Relaxed structures: Mg3Hf on amorphous ZrO2

The learned potential PET-MAD made the oxide and the electrode by melting and quenching. DFT then relaxed the atoms toward forces of 0.1 eV/Å.

A periodic stack of oxide and electrode (Hf13Mg40O84Zr42), relaxed in r2SCAN:
179
Lattice="10.5 0 0 0 10.5 0 0 0 26.1209" pbc="T T T"
Zr 6.617 8.177 0.211
Zr 7.918 1.525 0.514
Zr 3.921 10.17 0.481
O 0.194 5.136 0.608
Zr 3.601 3.145 0.68
O 7.278 10.11 0.934
O 5.923 6.268 1.055
Zr 9.695 6.687 1.173
O 6.96 3.364 1.256
O 1.764 2.445 1.38
O 4.889 8.596 1.406
O 2.059 9.847 1.371
O 9.598 2.539 1.481
O 4.548 1.207 1.807
O 2.432 7.097 1.82
O 10.11 10.495 1.828
O 7.999 7.903 1.911
O 4.018 4.501 2.111
Zr 4.305 6.793 2.335
O 8.644 5.313 2.468
O 7.668 1.337 2.715
Zr 8.347 9.73 2.701
Zr 0.77 1.599 2.889
Zr 8.159 3.361 3.01
Zr 1.66 8.528 3.022
O 10.321 7.453 3.1
Zr 5.61 0.971 3.551
O 3.582 8.364 3.731
O 10.059 2.867 3.919
O 6.63 9.803 3.865
O 2.496 2.643 4.033
O 1.348 10.456 4.005
O 6.061 2.936 4.075
O 5.161 5.955 4.133
Zr 3.932 4.102 4.157
Zr 8.925 6.307 4.257
O 2.553 5.52 4.429
O 9.163 10.043 4.674
O 4.106 0.568 4.901
O 8.249 4.37 4.852
O 7.603 7.387 5.222
O 1.464 8.224 5.349
Zr 3.593 9.155 5.593
O 10.209 5.867 5.775
Zr 10.173 3.55 5.877
Zr 5.72 6.712 5.92
Zr 7.524 9.539 5.933
Zr 0.311 10.003 5.943
O 0.615 1.665 6.022
Zr 2.683 1.823 5.957
O 5.544 8.775 6.007
O 4.339 3.314 6.088
Zr 1.82 6.19 6.083
O 6.594 0.958 6.249
Zr 6.675 3.099 6.179
O 3.669 7.118 6.469
O 1.531 4.133 6.606
O 2.349 10.365 6.744
O 8.623 2.742 6.845
O 6.44 5.056 6.772
O 9.452 8.683 6.921
Mg 9.419 6.683 7.738
Mg 4.309 3.296 8.188
Hf 6.423 0.579 8.387
Mg 3.844 7.343 8.489
Mg 1.353 4.249 8.726
Mg 6.634 5.478 8.731
Mg 3.088 10.48 8.704
Hf 8.969 2.116 8.754
Hf 9.008 9.526 8.759
Hf 6.393 8.347 9.948
Mg 1.189 7.033 9.991
Hf 6.526 3.075 10.445
Hf 9.168 4.713 10.409
Mg 2.867 2.424 10.602
Hf 4.191 5.305 10.585
Mg 0.782 10.104 10.843
Hf 7.88 0.392 11.114
Mg 4.891 0.348 11.27
Mg 9.126 7.942 11.386
Mg 3.651 8.231 11.453
Mg 10.359 2.211 11.617
Hf 6.791 5.745 11.897
Mg 1.603 4.785 12.201
Mg 4.7 3.348 12.906
Hf 6.806 8.589 13.072
Mg 8.027 3.191 13.168
Mg 1.143 8.111 13.177
Mg 9.491 5.725 13.288
Mg 2.211 0.87 13.399
Mg 3.991 6.188 13.598
Mg 6.349 1.015 13.732
Hf 9.447 10.467 13.936
Mg 0.22 3.064 14.412
Mg 4.167 9.013 14.487
Mg 6.611 6.428 15.059
Mg 1.216 6.036 15.327
Hf 9.219 7.942 15.299
Mg 3.001 3.741 15.377
Mg 4.263 1.071 15.804
Mg 5.998 3.563 15.816
Mg 1.485 9.155 15.854
Hf 6.84 9.678 15.928
Mg 8.866 4.883 16.195
Mg 8.46 1.828 16.353
Mg 1.293 1.543 16.661
Mg 4.049 6.45 16.77
Mg 9.727 10.009 17.526
Mg 7.309 7.5 17.772
Mg 10.375 6.982 18.011
Mg 4.227 9.288 18.006
Mg 1.867 4.357 18.257
Mg 4.179 1.98 18.631
Zr 6.996 10.351 19.05
O 1.23 6.087 19.174
Mg 5.253 5.275 19.263
O 5.067 0.252 19.477
O 0.445 3.468 19.538
O 7.258 8.421 19.612
O 9.29 6.432 19.659
O 3.224 8.841 19.748
O 10.178 10.339 19.665
O 7.69 1.721 19.832
O 5.15 3.307 19.76
Zr 9.732 1.869 19.972
Zr 2.755 6.865 20.26
O 3.04 1.742 20.367
O 6.936 5.224 20.485
Zr 10.44 5.1 20.659
Zr 6.837 3.267 20.913
Zr 7.865 7.071 20.957
Zr 3.72 10.388 21.013
Zr 3.414 3.602 21.107
O 4.272 5.777 21.076
O 9.052 3.58 21.25
Zr 0.099 9.596 21.495
O 1.759 5.072 21.613
O 1.378 7.883 21.558
O 9.638 0.881 22.028
O 9.037 8.437 22.051
O 6.261 7.296 22.179
O 1.902 10.463 22.184
O 5.201 3.716 22.342
O 6.791 10.22 22.317
O 9.154 5.916 22.504
O 3.942 8.774 22.467
O 4.408 0.936 22.828
O 7.381 2.41 22.804
O 2.686 3.051 23.036
Zr 5.239 5.813 23.061
Zr 8.703 4.029 23.369
Zr 5.762 8.917 23.414
Zr 8.225 0.431 23.488
Zr 2.166 8.202 23.47
O 3.342 6.408 23.691
Zr 2.456 1.175 23.781
Zr 1.89 4.939 23.782
O 0.177 9.266 23.782
Zr 5.414 2.341 23.945
O 0.135 3.896 23.949
O 6.943 4.888 23.888
Zr 9.403 7.601 24.037
O 0.815 6.708 24.06
O 7.791 8.93 24.432
O 5.739 7.128 24.66
O 6.795 1.315 24.923
O 2.482 9.695 24.944
O 1.065 1.468 25.138
O 5.279 9.584 25.243
O 9.248 0.63 25.338
O 3.878 1.535 25.353
O 8.586 3.473 25.378
O 5.084 3.872 25.366
O 2.315 4.058 25.567
O 8.301 6.492 25.688
Zr 0.234 3.309 26.042
Zr 6.848 4.88 26.013
Zr 0.48 10.091 25.967
O 10.236 8.22 26.067

A periodic stack of oxide and electrode (Hf13Mg40O84Zr42), relaxed in r2SCAN:
179
Lattice="10.5 0 0 0 10.5 0 0 0 25.9633" pbc="T T T"
Zr 6.079 6.673 0.055
O 0.5 1.157 0.343
O 5.859 1.929 0.63
Zr 1.959 2.606 0.637
O 4.108 6.766 0.724
O 8.261 0.805 0.834
O 6.368 4.728 0.931
O 6.341 9.163 1.147
O 7.852 6.957 1.178
O 1.813 7.601 1.194
Zr 4.873 3.624 1.675
O 2.307 4.461 1.7
O 9.171 9.174 1.696
Zr 8.54 5.16 1.824
O 3.416 1.658 1.926
Zr 5.213 0.356 1.96
O 8.545 3.021 1.963
Zr 9.83 0.801 2.13
O 10.43 5.758 2.266
O 3.707 9.315 2.284
Zr 0.258 7.974 2.519
O 0.873 2.254 2.561
Zr 3.663 7.402 2.772
O 0.845 10.011 2.773
O 5.737 7.094 2.872
Zr 7.325 8.379 2.872
O 5.792 2.311 3.025
O 6.62 10.264 3.36
Zr 1.08 4.206 3.524
O 4.598 4.514 3.497
Zr 2.287 0.842 3.561
O 7.407 4.917 3.568
O 1.761 7.575 3.836
O 9.188 7.643 3.849
O 8.916 1.045 3.936
Zr 8.056 2.897 4.006
O 9.818 3.788 4.29
O 4.137 0.611 4.431
O 2.528 2.773 4.374
Zr 5.875 5.857 4.742
Zr 4.695 2.778 4.773
O 4.053 6.862 4.761
O 6.99 8.381 4.934
O 1.754 5.022 5.258
O 1.632 0.227 5.435
O 6.761 2.043 5.386
Zr 7.087 10.482 5.383
Zr 2.148 6.969 5.779
Zr 8.783 7.677 5.855
O 5.329 4.336 5.992
O 7.467 6.155 6.134
Mg 2.025 3.275 6.313
O 8.864 9.778 6.262
O 0.207 7.314 6.436
Zr 3.528 10.488 6.486
O 3.76 2.187 6.621
O 5.652 10.261 6.736
Zr 0.131 0.515 6.773
O 0.321 2.431 6.83
O 3.103 8.5 6.753
Mg 4.854 3.345 7.789
Mg 7.461 5.353 7.917
Mg 0.214 6.475 8.421
Mg 10.196 3.341 8.493
Mg 3.297 7.769 8.647
Mg 5.782 10.134 8.704
Mg 2.155 0.487 9.224
Mg 7.497 2.45 9.463
Mg 9.71 0.522 9.973
Mg 6.496 7.433 10.189
Mg 2.434 3.805 10.437
Hf 5.639 4.542 10.447
Hf 8.565 5.168 10.638
Hf 4.725 1.733 10.769
Mg 0.962 8.534 10.767
Hf 4.054 9.377 11.114
Mg 6.992 10.228 11.519
Mg 10.147 2.9 11.732
Mg 3.648 6.476 11.821
Hf 2.078 1.069 12.23
Mg 0.802 5.798 12.271
Hf 7.106 2.799 12.399
Mg 6.556 5.942 12.796
Mg 9.866 0.104 12.869
Mg 9.149 7.688 12.938
Hf 4.202 3.537 13.028
Hf 4.563 0.555 13.512
Hf 2.113 8.73 13.605
Mg 8.972 4.614 14.019
Mg 1.373 3.557 14.087
Mg 5.137 8.198 14.143
Mg 7.46 9.981 14.441
Mg 3.425 5.963 14.891
Mg 9.489 1.794 15.216
Hf 1.997 0.777 15.313
Mg 6.04 4.884 15.322
Mg 6.551 2.121 15.383
Hf 0.61 6.402 15.399
Hf 10.29 9.188 15.495
Mg 8.021 7.133 15.648
Mg 3.877 3.045 16.146
Mg 5.062 10.3 16.382
Hf 2.504 8.605 16.507
Mg 0.75 3.522 16.885
Mg 8.304 4.227 17.142
Mg 5.306 7.315 17.173
Mg 7.886 9.81 17.384
Mg 2.43 5.869 17.766
Mg 0.393 0.287 17.861
Mg 10.338 7.621 18.03
Mg 3.321 0.207 18.596
Zr 6.298 1.847 18.662
O 7.829 0.586 18.949
O 7.607 3.46 18.913
O 5.31 6.894 19.144
Mg 2.686 3.242 19.185
O 4.7 3.1 19.66
O 2.723 5.21 19.669
O 0.884 7.429 19.715
O 0.193 10.481 19.842
O 5.164 0.391 19.855
O 7.517 8.498 19.907
Zr 4.88 5.179 20.012
Zr 5.358 8.763 20.019
O 0.105 3.536 20.268
O 9.261 5.72 20.441
Zr 8.739 10.113 20.494
O 2.666 0.563 20.557
Zr 0.836 5.572 20.621
Zr 8.54 3.744 20.662
Zr 1.737 9.049 20.737
Zr 0.825 1.641 21.09
O 6.783 5.19 21.066
O 9.085 1.628 21.317
O 2.547 2.902 21.325
O 3.693 8.492 21.257
Zr 4.331 1.683 21.356
Zr 8.018 7.079 21.407
O 6.449 2.517 21.594
O 9.524 8.48 21.644
O 4.351 5.429 21.913
O 6.117 7.827 21.97
O 7.342 10.277 22.045
O 1.581 7.427 22.229
O 0.859 10.271 22.377
O 0.83 4.898 22.558
O 8.327 3.941 22.773
Zr 6.019 4.346 22.893
O 4.736 0.481 22.99
Zr 7.713 1.585 22.955
O 0.632 2.328 22.995
Zr 3.468 7.039 22.995
O 4.318 3.042 23.116
O 9.018 6.583 23.206
Zr 2.306 3.558 23.381
Zr 5.976 9.306 23.386
Zr 0.075 8.073 23.552
Zr 9.802 4.85 24.036
O 2.981 5.395 24.133
O 4.352 8.349 24.247
Zr 0.516 0.712 24.282
O 6.523 2.816 24.294
O 5.941 5.699 24.312
O 9.08 1.897 24.477
O 9.516 9.589 24.468
O 6.874 0.279 24.571
O 2.458 1.71 24.625
O 6.994 8.123 24.746
Zr 4.694 1.657 24.814
O 1.521 9.382 24.773
O 0.278 6.532 24.971
O 1.06 3.985 25.191
O 8.775 4.467 25.777
Zr 3.04 8.805 25.846
O 3.83 3.345 25.857
Zr 2.029 5.859 25.874
Zr 8.016 9.501 25.856
O 4.296 10.49 25.907
Zr 7.797 2.595 25.957

A periodic stack of oxide and electrode (Hf13Mg40O84Zr42), relaxed in r2SCAN:
179
Lattice="10.5 0 0 0 10.5 0 0 0 26.1275" pbc="T T T"
O 4.473 2.44 0.027
Zr 6.824 5.672 0.314
O 2.407 0.443 0.391
Zr 3.668 7.403 0.374
Zr 8.602 9.212 0.422
O 4.803 9.152 0.495
O 8.371 2.38 0.692
Zr 9.779 4.061 0.662
O 1.012 2.769 0.755
O 1.971 8.324 1.008
O 10.331 0.091 1.186
Zr 6.319 2.145 1.182
O 7.213 7.911 1.275
O 0.68 5.202 1.426
O 5.166 6.41 1.453
O 6.147 4.117 1.635
O 9.711 7.983 1.581
O 3.157 3.949 1.789
O 7.681 10.371 1.829
O 8.275 5.414 1.949
O 5.067 0.843 2.039
Zr 0.925 6.981 2.227
Zr 5.822 9.352 2.339
Zr 1.915 10.101 2.284
Zr 9.224 1.232 2.605
O 9.686 3.237 2.721
O 2.963 6.666 2.683
Zr 4.437 5.103 2.807
Zr 1.634 3.103 2.901
Zr 8.261 7.249 3.057
O 7.301 2.063 3.185
O 3.787 9.357 3.215
O 0.79 1.142 3.368
Zr 7.697 4.092 3.478
O 10.137 6.637 3.746
O 6.255 7.872 3.693
O 1.314 8.628 3.81
Zr 4.079 0.902 4.138
O 5.737 4.134 4.071
O 3.283 2.863 4.196
O 1.196 4.478 4.255
O 6.054 10.403 4.275
O 9.126 0.785 4.611
O 7.845 5.795 4.566
Zr 3.226 7.652 4.589
O 8.572 8.467 4.735
O 4.073 5.803 4.77
Zr 7.214 1.41 5.299
Zr 10.44 7.751 5.43
O 2.678 0.249 5.498
Zr 0.611 0.771 5.464
O 7.933 3.38 5.528
Zr 6.665 8.7 5.587
O 5.268 1.998 5.717
Zr 4.505 3.905 5.763
O 1.777 6.863 5.794
O 4.533 8.388 6.089
O 0.514 2.583 6.23
Zr 1.04 4.698 6.164
O 0.221 9.512 6.416
Zr 7.764 5.265 6.542
O 7.143 10.377 6.642
O 9.868 6.107 6.668
O 2.844 4.283 6.933
O 7.037 7.203 6.877
O 5.793 4.902 6.98
Mg 3.452 9.909 7.242
Mg 5.184 6.825 7.558
Mg 9.955 2.519 7.964
Mg 0.158 9.707 8.366
Mg 7.431 0.22 8.54
Mg 2.698 4.164 8.921
Mg 10.08 5.559 8.937
Mg 2.519 7.505 9.34
Mg 4.769 1.628 9.37
Mg 7.562 3.179 10.006
Mg 4.877 9.058 10.098
Hf 2.253 0.324 10.405
Mg 7.863 8.405 10.448
Hf 9.516 0.768 10.485
Mg 5.222 5.751 10.714
Hf 0.564 3.022 10.751
Mg 0.23 8.46 11.131
Hf 1.551 5.577 11.508
Hf 6.57 0.568 11.568
Hf 3.357 3.034 11.627
Mg 8.72 5.455 11.718
Mg 2.86 8.204 12.4
Mg 8.776 2.547 12.817
Mg 6.069 8.346 12.769
Mg 6.078 3.299 12.873
Mg 0.827 0.844 12.955
Hf 3.851 0.441 13.106
Mg 8.764 9.704 13.098
Mg 4.197 5.52 13.362
Mg 1.366 3.554 13.716
Mg 9.96 7.03 13.745
Mg 7.066 5.952 14.368
Hf 6.268 0.345 14.729
Mg 3.976 2.901 14.937
Mg 1.937 6.169 14.911
Mg 1.237 9.28 14.919
Mg 4.376 8.235 15.066
Hf 9.54 4.298 15.257
Hf 9.053 1.246 15.408
Mg 8.048 8.645 15.784
Mg 1.427 1.736 15.986
Hf 6.883 3.159 15.962
Mg 4.756 5.532 16.474
Mg 3.928 0.127 16.579
Mg 10.391 7.116 16.745
Mg 1.264 4.464 17.256
Mg 7.927 5.83 17.257
Mg 2.626 7.86 17.483
Mg 10.393 10.037 17.517
Hf 7.24 0.391 17.708
Mg 4.688 2.59 17.902
Hf 5.74 8.305 17.86
Mg 9.009 2.886 17.979
O 8.095 5.319 19.242
O 1.007 4.455 19.278
O 0.564 10.281 19.325
O 2.504 7.588 19.432
Zr 6.076 5.187 19.501
O 3.629 2.362 19.649
O 4.666 9.027 19.552
O 8.022 0.364 19.877
O 6.125 7.187 19.87
Zr 3.837 0.355 19.96
O 9.013 2.809 20.067
O 4.027 5.343 20.065
Zr 2.604 3.915 20.31
Zr 9.746 4.986 20.254
Zr 0.896 8.416 20.268
Zr 6.617 9.328 20.519
Zr 10.073 0.97 20.603
O 10.223 6.843 20.675
O 5.646 0.718 20.825
Zr 4.042 7.37 20.786
Zr 7.218 2.083 21.083
O 6.322 3.969 21.135
O 2.593 9.831 21.177
O 1.018 2.301 21.304
O 10.409 9.683 21.642
O 2.378 7.416 22.118
O 5.166 8.647 22.085
O 7.785 8.732 22.137
O 2.269 4.48 22.17
O 9.693 4.492 22.265
O 8.758 1.179 22.449
O 4.808 6.165 22.556
O 6.626 2.474 23.061
Zr 0.772 3.336 23.067
O 7.489 5.972 23.109
Zr 2.493 9.322 23.187
Zr 5.931 4.445 23.294
Zr 9.286 9.527 23.308
Zr 6.388 7.67 23.413
Zr 2.934 5.95 23.641
O 10.241 7.806 23.726
Zr 9.544 6.002 23.75
O 3.879 0.035 23.884
O 0.926 10.264 24.041
O 4.081 4.204 24.094
O 0.922 5.152 24.171
O 1.937 2.385 24.464
O 3.191 7.876 24.51
Zr 7.916 2.007 24.559
O 9.861 2.847 24.726
O 7.794 8.562 24.729
O 9.111 0.267 25.043
O 6.881 3.946 25.116
O 5.701 6.613 25.068
O 6.446 0.953 25.576
Zr 0.608 1.073 25.569
O 8.898 5.578 25.614
Zr 4.322 0.435 25.718
O 2.948 5.658 25.771
Zr 2.916 3.607 25.854
